Relaxed crystal structures

BaFe4Ge4 (P4/mmm), relaxed in r2SCAN:
{"group": "P4/mmm", "cell": {"a": 4.246, "c": 10.611}, "sites": [["Ba", "1a", 0, 0, 0], ["Fe", "4i", 0, 0.5, 0.2752], ["Ge", "2h", 0.5, 0.5, 0.1742], ["Ge", "2g", 0, 0, 0.3851]]}

FeGe2As (I212121), relaxed in r2SCAN:
{"group": "I2_12_12_1", "cell": {"a": 6.01, "b": 5.328, "c": 10.848}, "sites": [["Fe", "4c", 0, 0.25, 0.3526], ["Ge", "4c", 0, 0.25, 0.8914], ["As", "4a", 0.2712, 0, 0.25], ["Ge", "4b", 0.25, 0.5482, 0]]}

Fe2Ge3As3 (C2), relaxed in r2SCAN:
{"group": "C2", "cell": {"a": 12.462, "b": 6.067, "c": 5.255, "beta": 122.28}, "sites": [["Fe", "4c", 0.4012, 0.25, 0.7173], ["Ge", "4c", 0.8641, 0.2153, 0.1153], ["As", "4c", 0.2709, -0.0261, 0.3143], ["Ge", "2a", 0, 0.4304, 0], ["As", "2b", 0, 0.9523, 0.5]]}

FeGeSb2 (I-42d), relaxed in r2SCAN:
{"group": "I-42d", "cell": {"a": 6.179, "c": 11.762}, "sites": [["Fe", "4a", 0, 0, 0], ["Ge", "4b", 0, 0, 0.5], ["Sb", "8d", 0.2416, 0.25, 0.125]]}

FeGeAs2 (I-42d), relaxed in PBE:
{"group": "I-42d", "cell": {"a": 5.652, "c": 11.085}, "sites": [["Fe", "4a", 0, 0, 0], ["Ge", "4b", 0, 0, 0.5], ["As", "8d", 0.2268, 0.25, 0.125]]}

FeGeP2 (I-42d), relaxed in r2SCAN:
{"group": "I-42d", "cell": {"a": 5.432, "c": 10.417}, "sites": [["Fe", "4a", 0, 0, 0], ["Ge", "4b", 0, 0, 0.5], ["P", "8d", 0.2426, 0.25, 0.125]]}

FeGeP2 (Pna21), relaxed in r2SCAN:
{"group": "Pna2_1", "cell": {"a": 6.45, "b": 7.638, "c": 6.256}, "sites": [["Fe", "4a", 0.0835, 0.6182, 0], ["Ge", "4a", 0.0759, 0.1248, 0.0029], ["P", "4a", 0.0788, 0.1325, 0.3799], ["P", "4a", 0.0855, 0.6241, 0.3684]]}
